Relaxed surfaces of MnLi14N5 (Cmcm)

Miller indices refer to the conventional cell with roughly a = 6.3 Å, b = 18.2 Å, c = 7.7 Å. A slab's termination, or an adsorbate's site, needn't be the most stable one. Unless it was free, the lattice is the bulk crystal's, which may come from another functional.

A (111) slab (224 Li, 16 Mn and 80 N atoms, net moment 6 μB), relaxed in r2SCAN with the first 178 atoms held:
320
Lattice="9.9593 0 0 3.9877 18.8407 0 0 0 33.2494" pbc="T T F"
Li 7.465 8.884 11.432
Li 9.458 18.305 11.432
Li 3.265 1.435 11.508
Li 5.258 10.856 11.508
N 8.937 5.128 11.67
N 10.93 14.548 11.67
Li 0.491 1.275 11.917
Li 4.613 8.868 11.853
Li 2.485 10.695 11.917
Li 6.607 18.289 11.853
Li 8.244 3.155 11.969
Li 10.238 12.576 11.969
N 3.978 6.892 12.161
N 5.972 16.313 12.161
Li 7.677 1.209 12.352
Li 5.471 3.09 12.404
Li 9.671 10.629 12.352
Li 7.465 12.51 12.404
Li 3.342 4.917 12.468
Li 5.336 14.337 12.468
N 8.978 8.657 12.652
N 10.972 18.078 12.652
Li 2.697 2.929 12.813
Li 4.691 12.35 12.813
Li 10.45 4.901 12.889
Li 12.444 14.321 12.889
Li 8.273 6.676 12.969
Li 10.267 16.096 12.969
N 1.989 0.984 13.107
N 3.983 10.404 13.107
Li 7.599 4.703 13.263
Li 5.471 6.52 13.324
Li 9.593 14.124 13.263
Li 7.465 15.94 13.324
Li 3.312 8.456 13.392
Li 5.306 17.876 13.392
N 6.969 2.746 13.579
N 8.963 12.167 13.579
Li 2.668 6.477 13.709
Li 4.662 15.898 13.709
Mn 10.45 8.307 13.803
Mn 12.444 17.727 13.803
Li 6.338 0.785 13.934
Li 8.332 10.205 13.934
N 2.005 4.487 14.059
N 3.999 13.907 14.059
Li 7.629 8.23 14.234
Li 9.623 17.65 14.234
Li 3.477 0.71 14.292
Li 5.471 10.131 14.292
Li 1.358 2.505 14.395
Li 3.352 11.925 14.395
N 6.964 6.261 14.517
N 8.957 15.681 14.517
Li 0.616 0.596 14.639
Li 2.609 10.016 14.639
Li 8.457 2.39 14.743
Li 10.45 11.811 14.743
Li 6.298 4.291 14.801
Li 8.292 13.711 14.801
N 1.963 8.034 14.975
N 3.957 17.455 14.975
Li 5.595 2.316 15.101
Li 7.589 11.736 15.101
Mn 3.477 4.214 15.232
Mn 5.471 13.634 15.232
Li 1.3 6.044 15.326
Li 3.294 15.464 15.326
N 4.965 0.354 15.455
N 6.958 9.775 15.455
Li 10.615 4.065 15.643
Li 12.609 13.485 15.643
Li 8.457 6.001 15.711
Li 10.45 15.422 15.711
Li 6.328 7.818 15.772
Li 8.322 17.238 15.772
N 9.944 2.117 15.928
N 11.938 11.537 15.928
Li 5.654 5.845 16.065
Li 3.477 7.621 16.145
Li 7.648 15.266 16.065
Li 5.471 17.041 16.145
Li 9.236 0.171 16.221
Li 11.23 9.592 16.221
N 4.949 3.864 16.383
N 6.943 13.284 16.383
Li 6.463 0.011 16.631
Li 10.585 7.605 16.567
Li 8.457 9.431 16.631
Li 12.579 17.025 16.567
Li 4.257 1.892 16.683
Li 6.25 11.312 16.683
N 9.949 5.629 16.874
N 11.943 15.049 16.874
Li 1.483 1.826 17.117
Li 5.683 9.366 17.065
Li 3.477 11.246 17.117
Li 7.677 18.786 17.065
Li 9.314 3.653 17.181
Li 11.308 13.073 17.181
N 4.991 7.393 17.365
N 6.985 16.814 17.365
Li 8.669 1.665 17.526
Li 10.663 11.086 17.526
Li 6.463 3.637 17.603
Li 8.457 13.057 17.603
Li 4.286 5.412 17.683
Li 6.279 14.832 17.683
N 9.955 9.14 17.82
N 11.948 18.561 17.82
Li 3.612 3.439 17.976
Li 1.483 5.256 18.037
Li 5.605 12.86 17.976
Li 3.477 14.676 18.037
Li 9.284 7.192 18.105
Li 11.278 16.612 18.105
N 2.981 1.483 18.293
N 4.975 10.903 18.293
Li 8.64 5.213 18.422
Li 10.634 14.634 18.422
Mn 6.463 7.043 18.516
Mn 8.457 16.463 18.516
Li 4.344 8.941 18.647
Li 6.338 18.362 18.647
N 7.976 3.223 18.773
N 9.97 12.643 18.773
Li 3.642 6.966 18.947
Li 5.635 16.387 18.947
Li 11.442 8.867 19.005
Li 13.436 18.287 19.005
Li 7.33 1.241 19.109
Li 9.324 10.661 19.109
N 2.976 4.997 19.231
N 4.97 14.417 19.231
Li 8.581 8.752 19.353
Li 10.575 18.173 19.353
Li 4.469 1.126 19.456
Li 2.31 3.027 19.514
Li 6.463 10.547 19.456
Li 4.304 12.447 19.514
N 7.935 6.77 19.689
N 9.928 16.191 19.689
Li 1.607 1.052 19.814
Li 3.601 10.472 19.814
Mn 9.448 2.95 19.945
Mn 11.442 12.37 19.945
Li 7.271 4.78 20.039
Li 9.265 14.2 20.039
N 2.971 8.511 20.169
N 4.965 17.931 20.169
Li 6.627 2.801 20.356
Li 4.469 4.737 20.424
Li 8.621 12.222 20.356
Li 6.463 14.158 20.424
Li 2.34 6.554 20.485
Li 4.334 15.974 20.485
N 5.957 0.853 20.641
N 7.95 10.273 20.641
Li 1.666 4.582 20.779
Li 3.66 14.002 20.779
Li 9.448 6.357 20.858
Li 7.242 8.328 20.935
Li 11.442 15.777 20.858
Li 9.236 17.748 20.935
N 0.961 2.6 21.096
N 2.955 12.02 21.096
Li 6.597 6.341 21.28
Li 4.469 8.167 21.344
Li 8.591 15.761 21.28
Li 6.463 17.588 21.344
Li 0.269 0.628 21.396
Li 2.263 10.048 21.396
N 5.962 4.365 21.587
N 7.956 13.785 21.587
Li 7.455 0.562 21.831
Li 11.655 8.102 21.779
Li 9.448 9.982 21.831
Li 13.648 17.522 21.779
Li 8.368 7.946 5.829
Li 7.298 1.094 7.209
Li 7.001 10.366 7.198
Li 4.632 1.783 7.306
Li 2.068 4.747 7.495
N 8.187 8.644 7.456
Li 9.181 10.316 7.536
Li 1.62 2.251 7.682
Li 3.924 11.933 7.915
Li 11.571 13.859 7.922
Li 8.571 13.283 7.986
Li 4.406 17.663 7.977
Li 9.204 4.291 8.052
Li 4.727 6.206 8.111
Li 6.817 15.482 8.054
Li 9.324 16.149 8.09
Li 7.08 7.209 8.239
Li 2.451 8.025 8.341
N 6.124 1.855 8.408
N 1.234 0.536 8.52
Li 6.143 3.839 8.469
Li 9.627 7.852 8.458
N 3.318 10.021 8.54
N 7.977 11.534 8.549
Li 3.902 15.107 8.505
N 0.954 3.863 8.724
Mn 2.843 0.033 8.794
Li 11.778 17.019 8.807
Mn 4.84 9.318 8.877
N 3.036 13.387 8.989
Li 9.596 18.791 9.028
Li 7.641 9.542 9.079
Li 10.17 2.029 9.312
N 6.12 5.715 9.257
Li 12.306 11.529 9.324
N 8.125 14.933 9.269
Li 10.871 5.763 9.44
Li 7.531 2.015 9.659
Li 11.719 9.547 9.699
Li 9.463 11.496 9.724
Li 7.329 13.145 9.732
N 13.442 16.796 9.736
N 11.024 7.684 9.764
Li 6.505 11.273 9.824
N 10.098 16.841 9.768
Li 13.895 18.773 9.829
Li 4.734 2.098 9.888
Li 2.531 3.538 9.921
Li 8.112 16.9 10.008
Li 4.541 13.166 10.124
Li 12.503 15.005 10.137
Li 5.492 16.759 10.124
Mn 9.747 15.086 10.223
N 3.829 0.025 10.262
Mn 7.605 5.391 10.326
N 5.92 9.335 10.322
Li 9.796 3.8 10.479
Li 5.378 7.192 10.539
Li 11.648 13.049 10.492
Li 4.781 4.905 10.612
N 8.95 1.557 10.822
N 10.95 11.095 10.803
Li 2.57 7.242 10.933
Li 6.852 14.88 10.989
Li 12.137 18.564 10.967
Li 10.258 9.049 11.06
Li 9.756 6.921 11.208
N 5.993 12.808 11.244
Li 11.392 16.594 11.241
N 3.88 3.312 11.29
Li 4.041 16.611 11.567
Li 5.305 2.294 21.91
Li 7.315 11.733 21.907
N 11.091 6.113 22.038
N 13.055 15.54 21.999
Li 2.496 2.526 22.311
Li 4.434 11.832 22.348
N 5.98 7.792 22.434
Li 6.429 9.716 22.539
N 7.982 17.211 22.458
Li 4.41 0.269 22.586
Li 10.1 4.452 22.618
Li 9.657 2.233 22.66
Li 7.445 3.93 22.706
Li 5.2 5.986 22.715
Li 11.64 11.646 22.675
Li 12.088 13.876 22.663
Li 9.387 13.371 22.789
Li 7.25 15.414 22.797
N 8.991 0.229 22.924
N 10.934 9.622 22.939
Li 6.613 13.409 23.121
Li 4.768 3.964 23.244
Li 10.134 7.284 23.318
Li 12.053 16.61 23.274
Mn 2.439 5.764 23.389
Mn 4.407 15.284 23.355
N 6.006 11.507 23.529
N 4.007 2.08 23.573
Li 7.41 7.582 23.621
Li 9.358 16.997 23.772
Li 4.686 7.873 23.913
N 8.821 3.602 24.032
Li 10.168 11.098 24.029
Li 6.724 17.256 23.974
Li 8.343 1.653 24.14
N 10.825 12.986 24.059
Li 4.291 18.445 24.182
Li 11.546 18.525 24.213
N 4.083 5.597 24.336
Li 9.546 9.114 24.341
Li 2.299 9.235 24.252
N 5.997 15.027 24.331
Li 2.538 1 24.455
Li 8.697 5.47 24.531
Li 4.799 10.275 24.611
Li 10.656 14.846 24.639
N 8.817 7.349 24.859
Mn 7.119 11.435 24.934
N 10.925 16.753 24.854
Mn 5.071 1.715 24.981
Li 10.306 3.551 25.15
Li 3.381 3.917 25.135
Li 5.179 13.371 25.087
N 6.699 1.243 25.19
Li 5.735 5.824 25.206
N 8.608 10.649 25.203
Li 12.29 12.743 25.171
N 3.785 8.838 25.324
Li 7.463 14.442 25.316
Li 7.458 3.094 25.391
N 5.775 18.313 25.425
Li 9.526 12.463 25.499
Li 3.414 7.019 25.614
Li 5.456 16.433 25.647
Li 12.421 16.181 25.777
Li 10.256 6.903 25.935
Li 7.973 8.82 25.864
Li 10.323 18.22 25.957
Li 7.391 18.558 26.309
Li 0.889 0.655 26.526
Li 3.588 9.865 26.802

A (021) slab (224 Li, 16 Mn and 80 N atoms), relaxed in r2SCAN with the first 124 atoms held:
320
Lattice="12.604 0 0 -6.302 23.8548 0 0 0 26.0461" pbc="T T F"
Li -1.028 3.901 10.9
Li 1.028 3.901 10.9
N 3.151 3.908 10.896
Li 5.274 3.901 10.9
Li 7.33 3.901 10.9
N 9.453 3.908 10.896
Li -4.179 15.828 10.9
Li -2.123 15.828 10.9
N 0 15.835 10.896
Li 2.123 15.828 10.9
Li 4.179 15.828 10.9
N 6.302 15.835 10.896
Li 0 1.202 11.165
Li 6.302 1.202 11.165
Li -3.151 13.129 11.165
Li 3.151 13.129 11.165
Li -2.123 10.545 11.477
N 0 10.547 11.469
Li 2.123 10.545 11.477
Li 4.179 10.545 11.477
N 6.302 10.547 11.469
Li 8.425 10.545 11.477
Li -5.274 22.472 11.477
N -3.151 22.475 11.469
Li -1.028 22.472 11.477
Li 1.028 22.472 11.477
N 3.151 22.475 11.469
Li 5.274 22.472 11.477
Li 3.151 7.874 11.766
Li 9.453 7.874 11.766
Li 0 19.801 11.766
Li 6.302 19.801 11.766
N 0 5.263 12.089
Li 2.093 5.321 12.055
Li 4.209 5.321 12.055
N 6.302 5.263 12.089
Li 8.395 5.321 12.055
Li 10.511 5.321 12.055
N -3.151 17.191 12.089
Li -1.058 17.248 12.055
Li 1.058 17.248 12.055
N 3.151 17.191 12.089
Li 5.244 17.248 12.055
Li 7.36 17.248 12.055
Li 3.151 2.57 12.325
Li 9.453 2.57 12.325
Li 0 14.498 12.325
Li 6.302 14.498 12.325
N 0 0 12.674
Li 2.07 0 12.674
Li 4.232 0 12.674
N 6.302 0 12.674
Li 8.372 0 12.674
Li 10.534 0 12.674
N -3.151 11.927 12.674
Li -1.081 11.927 12.674
Li 1.081 11.927 12.674
N 3.151 11.927 12.674
Li 5.221 11.927 12.674
Li 7.383 11.927 12.674
Li 0 9.357 13.023
Li 6.302 9.357 13.023
Li -3.151 21.285 13.023
Li 3.151 21.285 13.023
Li -1.058 6.606 13.293
Li 1.058 6.606 13.293
Li 5.244 6.606 13.293
Li 7.36 6.606 13.293
N 3.151 6.664 13.259
N 9.453 6.664 13.259
Li -4.209 18.534 13.293
Li -2.093 18.534 13.293
Li 2.093 18.534 13.293
Li 4.209 18.534 13.293
N 0 18.591 13.259
N 6.302 18.591 13.259
Li 0 4.054 13.583
Li 6.302 4.054 13.583
Li -3.151 15.981 13.583
Li 3.151 15.981 13.583
Li 1.028 1.383 13.872
N 3.151 1.38 13.879
Li 5.274 1.383 13.872
Li 7.33 1.383 13.872
N 9.453 1.38 13.879
Li 11.576 1.383 13.872
Li -2.123 13.31 13.872
N 0 13.307 13.879
Li 2.123 13.31 13.872
Li 4.179 13.31 13.872
N 6.302 13.307 13.879
Li 8.425 13.31 13.872
Li 3.151 10.726 14.183
Li 9.453 10.726 14.183
Li 0 22.653 14.183
Li 6.302 22.653 14.183
Li 2.123 8.027 14.448
Li 4.179 8.027 14.448
Li 8.425 8.027 14.448
Li 10.481 8.027 14.448
Li -1.028 19.954 14.448
Li 1.028 19.954 14.448
Li 5.274 19.954 14.448
Li 7.33 19.954 14.448
N 0 8.019 14.452
N 6.302 8.019 14.452
N -3.151 19.947 14.452
N 3.151 19.947 14.452
Li 3.151 5.434 14.753
Li 9.453 5.434 14.753
Li 0 17.361 14.753
Li 6.302 17.361 14.753
N 0 2.779 15.021
N 6.302 2.779 15.021
N -3.151 14.706 15.021
N 3.151 14.706 15.021
Li 2.093 2.755 15.083
Li 4.209 2.755 15.083
Li 8.395 2.755 15.083
Li 10.511 2.755 15.083
Li -1.058 14.682 15.083
Li 1.058 14.682 15.083
Li 5.244 14.682 15.083
Li 7.36 14.682 15.083
Li 9.624 10.455 6.033
Li 6.396 22.361 6.048
Li -0.412 22.591 5.974
Li 3.44 10.434 6.075
Li 1.967 0.109 7.268
Li 8.203 0.097 7.282
N 3.097 11.549 7.437
N 9.364 11.539 7.433
Li 1.233 11.725 7.374
Li 7.513 11.808 7.361
Li 0.205 14.463 7.398
Li 6.51 14.557 7.433
N -6.177 23.51 7.41
N 0.048 23.551 7.404
Li 10.95 0.299 7.598
Li -1.483 12.151 7.639
Li 4.61 0.407 7.654
Li 4.842 12.22 7.662
Li 6.172 9.154 7.85
Li 4.5 18.444 7.773
Li -3.165 21.085 7.81
Li -1.392 6.547 7.938
Li 4.953 6.689 7.862
Li -0.293 9.146 7.893
Li -4.452 18.317 7.871
Li -1.84 18.475 7.906
Li 3.188 21.196 7.959
Li 7.451 6.34 8.179
Li 1.96 18.23 8.157
Li -0.235 3.747 8.417
Li 6.036 3.681 8.382
Li 1.254 6.685 8.391
Li 3.308 15.634 8.397
Li -3.193 15.651 8.401
N 6.317 18.388 8.427
N 3.149 6.5 8.515
Li 2.884 8.425 8.463
N 0.122 12.955 8.523
Li 2.612 13.089 8.527
N 9.36 1.003 8.597
Li 0.548 1.115 8.622
N 3.03 1.059 8.645
Li 6.81 1.095 8.65
N 9.339 6.362 8.574
N 6.44 13.012 8.551
Li 8.883 13.043 8.598
N 0.022 18.23 8.634
Li 0.039 22.313 8.816
Li 9.468 10.385 8.904
Li 6.311 22.309 8.853
Li 8.41 8.04 9.018
Li 3.234 10.636 9.046
N -3.12 19.671 9.05
N -0.198 7.733 9.104
N 6.3 7.752 9.097
N 3.124 19.666 9.053
Li 7.333 19.849 9.119
Li 0.986 19.881 9.091
Mn 6.263 16.792 9.228
Mn 9.566 4.8 9.301
Mn 3.283 4.909 9.302
Mn -0.112 16.646 9.281
Li 5.217 19.609 9.407
Li 10.754 2.123 9.466
Li 10.438 7.656 9.547
Li -1.342 14.028 9.489
Li 4.391 2.193 9.55
Li 8.366 2.383 9.614
Li 2.063 2.453 9.62
Li 5.032 14.128 9.588
Li -1.103 19.501 9.608
N 0.054 2.585 9.829
N 6.341 2.576 9.835
Li 4.294 7.447 9.778
Li 1.098 14.245 9.769
Li 7.375 14.32 9.807
N -3.195 14.488 9.848
N 3.082 14.487 9.835
Mn 0.078 11.645 9.901
Mn 6.376 11.692 9.912
Mn -3.282 23.563 9.857
Mn 3.084 23.574 9.881
Li 1.231 8.846 10.148
Li 5.226 9.28 10.124
Li -2.052 21.215 10.136
Li -1.003 9.178 10.326
N 3.242 9.197 10.335
Li 4.228 21.168 10.263
N 9.437 9.17 10.399
Li -4.179 20.982 10.443
Li 2.098 21.004 10.407
N -0.014 21.085 10.36
N 6.309 21.094 10.38
Li 6.431 6.408 10.539
Li 7.327 9.037 10.462
Li -3.27 18.341 10.5
Li 3.139 18.385 10.547
Li -0.063 6.416 10.552
Mn 0.031 12.116 15.391
Mn 6.335 12.13 15.396
Mn 3.189 0.251 15.453
Mn 9.488 0.252 15.454
N 3.076 9.34 15.46
N 9.39 9.339 15.469
Li 7.356 9.54 15.496
Li 1.055 9.56 15.465
N -0.07 21.294 15.462
N 6.232 21.295 15.463
Li -2.092 21.477 15.506
Li 4.21 21.48 15.502
Li -1.312 9.709 15.783
Li 4.998 9.698 15.779
Li -4.451 21.592 15.823
Li 1.851 21.592 15.824
N 3.216 4.067 16.147
N 9.518 4.066 16.145
Mn -0.083 7.001 16.095
Mn 6.25 7.012 16.1
N -0.099 16.011 16.135
N 6.202 16.01 16.139
Li -2.179 16.185 16.115
Li 4.125 16.184 16.118
Mn -3.15 18.889 16.063
Mn 3.155 18.887 16.061
Li 5.315 4.221 16.238
Li -0.988 4.2 16.265
Li 1.814 16.373 16.421
Li 8.115 16.372 16.424
Li 1.291 4.431 16.459
Li 7.58 4.45 16.459
Li 0.011 1.589 16.553
Li 6.31 1.595 16.551
Li -3.171 13.504 16.582
Li 3.126 13.503 16.584
Li 2.581 10.748 16.72
Li 8.876 10.751 16.724
Li -0.526 22.714 16.726
Li 5.776 22.709 16.728
N 0.12 10.805 16.765
N 6.419 10.833 16.769
N -3.031 22.777 16.778
N 3.268 22.776 16.778
Li 3.177 8.149 16.927
Li 9.441 8.147 16.944
Li -0.076 20.119 16.946
Li 6.226 20.114 16.941
Li 3.751 5.54 17.328
Li 10.002 5.533 17.318
N -0.054 5.655 17.356
N 6.21 5.665 17.359
N -3.121 17.543 17.411
Li -0.603 17.466 17.355
N 3.181 17.542 17.412
Li 5.699 17.465 17.358
Li 3.22 2.771 17.463
Li 9.493 2.764 17.456
Li -0.204 14.744 17.518
Li 6.099 14.737 17.515
Li -1.494 11.552 17.64
Li 4.808 11.578 17.64
Li -4.632 23.539 17.694
Li 1.668 23.542 17.699
Li 0.362 9.344 17.918
Li 6.555 9.359 17.907
Li -2.841 21.275 17.874
Li 3.468 21.273 17.871
Li 4.363 0.064 17.99
Li 10.665 0.066 17.986
N 6.218 0.31 17.977
N 12.522 0.3 17.978
Li 1.19 12.004 17.967
Li 7.504 12.001 17.985
N 3.058 12.139 17.981
N 9.37 12.148 17.977
Li 7.841 6.349 18.35
Li -4.744 18.404 18.282
Li 1.558 18.401 18.279
Li 1.561 6.28 18.35
N 3.244 7.136 18.49
N 9.608 7.092 18.485
N -0.195 19.073 18.478
N 6.104 19.076 18.478
Li -2.006 18.71 18.593
Li 4.296 18.707 18.597
Li -1.201 6.529 18.691
Li 5.083 6.662 18.657
Li -2.948 16.189 18.682
Li 3.339 16.186 18.683
Li 0.185 1.36 19.389
Li 6.473 1.389 19.377
Li -2.85 13.168 19.412
Li 3.421 13.159 19.421
Li 9.493 8.607 19.487
Li 3.239 8.686 19.453
Li 0.112 20.458 19.585
Li 6.414 20.475 19.569

A (021) slab (224 Li, 16 Mn and 80 N atoms, net moment 1.1 μB), relaxed in r2SCAN with the first 124 atoms held:
320
Lattice="12.604 0 0 -6.302 23.8548 0 0 0 26.0461" pbc="T T F"
Li -1.028 3.901 10.9
Li 1.028 3.901 10.9
N 3.151 3.908 10.896
Li 5.274 3.901 10.9
Li 7.33 3.901 10.9
N 9.453 3.908 10.896
Li -4.179 15.828 10.9
Li -2.123 15.828 10.9
N 0 15.835 10.896
Li 2.123 15.828 10.9
Li 4.179 15.828 10.9
N 6.302 15.835 10.896
Li 0 1.202 11.165
Li 6.302 1.202 11.165
Li -3.151 13.129 11.165
Li 3.151 13.129 11.165
Li -2.123 10.545 11.477
N 0 10.547 11.469
Li 2.123 10.545 11.477
Li 4.179 10.545 11.477
N 6.302 10.547 11.469
Li 8.425 10.545 11.477
Li -5.274 22.472 11.477
N -3.151 22.475 11.469
Li -1.028 22.472 11.477
Li 1.028 22.472 11.477
N 3.151 22.475 11.469
Li 5.274 22.472 11.477
Li 3.151 7.874 11.766
Li 9.453 7.874 11.766
Li 0 19.801 11.766
Li 6.302 19.801 11.766
N 0 5.263 12.089
Li 2.093 5.321 12.055
Li 4.209 5.321 12.055
N 6.302 5.263 12.089
Li 8.395 5.321 12.055
Li 10.511 5.321 12.055
N -3.151 17.191 12.089
Li -1.058 17.248 12.055
Li 1.058 17.248 12.055
N 3.151 17.191 12.089
Li 5.244 17.248 12.055
Li 7.36 17.248 12.055
Li 3.151 2.57 12.325
Li 9.453 2.57 12.325
Li 0 14.498 12.325
Li 6.302 14.498 12.325
N 0 0 12.674
Li 2.07 0 12.674
Li 4.232 0 12.674
N 6.302 0 12.674
Li 8.372 0 12.674
Li 10.534 0 12.674
N -3.151 11.927 12.674
Li -1.081 11.927 12.674
Li 1.081 11.927 12.674
N 3.151 11.927 12.674
Li 5.221 11.927 12.674
Li 7.383 11.927 12.674
Li 0 9.357 13.023
Li 6.302 9.357 13.023
Li -3.151 21.285 13.023
Li 3.151 21.285 13.023
Li -1.058 6.606 13.293
Li 1.058 6.606 13.293
Li 5.244 6.606 13.293
Li 7.36 6.606 13.293
N 3.151 6.664 13.259
N 9.453 6.664 13.259
Li -4.209 18.534 13.293
Li -2.093 18.534 13.293
Li 2.093 18.534 13.293
Li 4.209 18.534 13.293
N 0 18.591 13.259
N 6.302 18.591 13.259
Li 0 4.054 13.583
Li 6.302 4.054 13.583
Li -3.151 15.981 13.583
Li 3.151 15.981 13.583
Li 1.028 1.383 13.872
N 3.151 1.38 13.879
Li 5.274 1.383 13.872
Li 7.33 1.383 13.872
N 9.453 1.38 13.879
Li 11.576 1.383 13.872
Li -2.123 13.31 13.872
N 0 13.307 13.879
Li 2.123 13.31 13.872
Li 4.179 13.31 13.872
N 6.302 13.307 13.879
Li 8.425 13.31 13.872
Li 3.151 10.726 14.183
Li 9.453 10.726 14.183
Li 0 22.653 14.183
Li 6.302 22.653 14.183
Li 2.123 8.027 14.448
Li 4.179 8.027 14.448
Li 8.425 8.027 14.448
Li 10.481 8.027 14.448
Li -1.028 19.954 14.448
Li 1.028 19.954 14.448
Li 5.274 19.954 14.448
Li 7.33 19.954 14.448
N 0 8.019 14.452
N 6.302 8.019 14.452
N -3.151 19.947 14.452
N 3.151 19.947 14.452
Li 3.151 5.434 14.753
Li 9.453 5.434 14.753
Li 0 17.361 14.753
Li 6.302 17.361 14.753
N 0 2.779 15.021
N 6.302 2.779 15.021
N -3.151 14.706 15.021
N 3.151 14.706 15.021
Li 2.093 2.755 15.083
Li 4.209 2.755 15.083
Li 8.395 2.755 15.083
Li 10.511 2.755 15.083
Li -1.058 14.682 15.083
Li 1.058 14.682 15.083
Li 5.244 14.682 15.083
Li 7.36 14.682 15.083
Li 9.436 10.663 5.884
Li -0.333 22.47 6.027
Li 3.567 10.502 6.066
Li 6.383 22.348 6.057
Li 1.956 0.107 7.265
Li 8.192 0.123 7.282
N 3.091 11.557 7.438
N 9.364 11.553 7.42
Li 1.235 11.75 7.374
Li 7.493 11.803 7.41
Li 0.174 14.513 7.442
Li 6.526 14.543 7.44
N -6.187 23.513 7.408
N 0.045 23.539 7.404
Li 10.947 0.311 7.584
Li 4.599 0.388 7.617
Li -1.491 12.188 7.676
Li 4.828 12.243 7.697
Li -1.778 18.579 7.739
Li 6.203 9.134 7.812
Li 4.517 18.535 7.798
Li -3.15 21.134 7.835
Li 4.959 6.689 7.858
Li 3.189 21.217 7.934
Li -1.373 6.496 8.003
Li -0.296 9.209 7.975
Li -4.4 18.351 7.975
Li 1.915 18.369 7.954
Li 7.441 6.31 8.204
Li -0.223 3.736 8.415
Li 6.026 3.674 8.376
Li 1.263 6.708 8.396
Li 2.917 8.452 8.432
Li -3.122 15.665 8.412
Li 3.25 15.688 8.42
N 0.026 18.369 8.394
N 3.153 6.517 8.498
N 0.134 12.977 8.539
Li 2.571 13.115 8.535
N 6.332 18.379 8.462
N 9.368 1.004 8.591
Li 0.557 1.112 8.626
N 3.027 1.051 8.635
N 9.336 6.331 8.621
N 6.434 13.017 8.566
Li 8.911 13.058 8.598
Li 6.762 1.083 8.653
Li 0.02 22.307 8.828
Li 9.468 10.376 8.881
Li 6.295 22.329 8.863
N -3.14 19.695 9.038
N 3.16 19.687 9.028
N -0.211 7.725 9.098
N 6.305 7.754 9.096
Li 8.39 8.004 9.068
Li 3.202 10.658 9.056
Li 0.987 19.893 9.069
Li 7.296 19.924 9.062
Mn 6.262 16.783 9.24
Mn 9.562 4.758 9.295
Mn 3.281 4.925 9.302
Mn -0.043 16.805 9.259
Li 10.766 2.107 9.462
Li 4.385 2.191 9.547
Li 10.434 7.67 9.545
Li -1.086 19.523 9.498
Li 5.22 19.561 9.5
Li 2.07 2.449 9.625
Li 8.349 2.362 9.599
Li -1.276 14.131 9.574
Li 5.024 14.14 9.577
N 0.056 2.582 9.831
N 6.34 2.575 9.834
Li 4.285 7.457 9.774
Li 1.072 14.311 9.801
Li 7.387 14.315 9.805
N -3.195 14.492 9.846
N 3.092 14.497 9.833
Mn 0.08 11.638 9.882
Mn 6.37 11.715 9.939
Mn -3.262 23.557 9.855
Mn 3.077 23.579 9.884
Li 1.243 8.846 10.139
Li 5.221 9.297 10.093
Li -2.056 21.179 10.184
Li 4.232 21.183 10.227
N 3.242 9.202 10.328
Li -0.997 9.172 10.352
N 9.433 9.167 10.394
Li -4.19 20.968 10.44
Li 2.1 20.996 10.411
N -0.009 21.096 10.371
N 6.301 21.102 10.384
Li 7.314 9.061 10.457
Li -3.23 18.355 10.498
Li 3.072 18.358 10.495
Li -0.058 6.418 10.556
Li 6.414 6.421 10.552
Mn 0.032 12.12 15.396
Mn 6.338 12.136 15.402
Mn 3.188 0.251 15.452
Mn 9.488 0.252 15.453
N 3.075 9.342 15.466
N 9.393 9.34 15.476
Li 7.356 9.533 15.515
Li 1.056 9.555 15.476
N -0.071 21.297 15.463
N 6.232 21.295 15.462
Li -2.091 21.481 15.5
Li 4.209 21.483 15.497
Li -1.31 9.704 15.789
Li 4.998 9.695 15.787
Li -4.45 21.591 15.827
Li 1.85 21.595 15.827
N 3.212 4.061 16.142
N 9.514 4.06 16.137
Mn -0.081 6.999 16.096
Mn 6.251 7.02 16.106
N -0.103 16.011 16.142
N 6.199 16.01 16.143
Li -2.181 16.183 16.115
Li 4.12 16.182 16.117
Mn -3.148 18.889 16.062
Mn 3.156 18.889 16.062
Li 5.311 4.22 16.229
Li -0.992 4.197 16.26
Li 1.284 4.423 16.446
Li 7.571 4.445 16.445
Li 1.808 16.377 16.424
Li 8.111 16.374 16.425
Li 0.012 1.588 16.553
Li 6.311 1.595 16.552
Li -3.172 13.516 16.578
Li 3.122 13.515 16.58
Li 2.582 10.754 16.725
Li 8.88 10.759 16.728
Li -0.525 22.716 16.724
Li 5.777 22.71 16.725
N 0.118 10.805 16.772
N 6.416 10.845 16.776
N -3.028 22.775 16.777
N 3.27 22.777 16.779
Li 3.173 8.153 16.947
Li -0.079 20.117 16.938
Li 6.221 20.113 16.935
Li 9.445 8.155 16.971
Li 3.75 5.527 17.328
Li 9.999 5.521 17.312
N -0.059 5.641 17.342
N 6.199 5.654 17.337
N -3.126 17.544 17.414
Li -0.614 17.471 17.356
N 3.175 17.544 17.415
Li 5.687 17.469 17.358
Li 3.217 2.777 17.468
Li 9.483 2.767 17.456
Li -0.206 14.746 17.524
Li 6.097 14.743 17.522
Li -1.5 11.553 17.645
Li 4.8 11.587 17.644
Li -4.628 23.532 17.697
Li 1.67 23.542 17.701
Li 0.357 9.341 17.925
Li 6.532 9.378 17.926
Li -2.815 21.273 17.871
Li 3.483 21.276 17.872
Li 4.363 0.065 17.991
Li 10.668 0.068 17.985
N -0.078 0.296 17.979
N 6.219 0.307 17.98
Li 1.188 12.011 17.968
Li 7.505 12.009 17.989
N 3.052 12.167 17.972
N 9.37 12.175 17.968
Li 1.551 6.255 18.338
Li 7.827 6.338 18.338
Li -4.754 18.404 18.281
Li 1.548 18.404 18.281
N 3.232 7.103 18.489
N 9.604 7.053 18.487
N -0.205 19.085 18.477
N 6.096 19.085 18.476
Li 5.087 6.673 18.641
Li -2.012 18.704 18.606
Li 4.291 18.703 18.608
Li -1.2 6.511 18.682
Li -2.965 16.182 18.679
Li 3.326 16.182 18.681
Li 0.198 1.361 19.386
Li 6.462 1.396 19.376
Li -2.857 13.173 19.417
Li 3.409 13.163 19.428
Li 3.238 8.59 19.527
Li 6.413 20.5 19.548
Li 9.419 8.488 19.574
Li 0.109 20.491 19.559
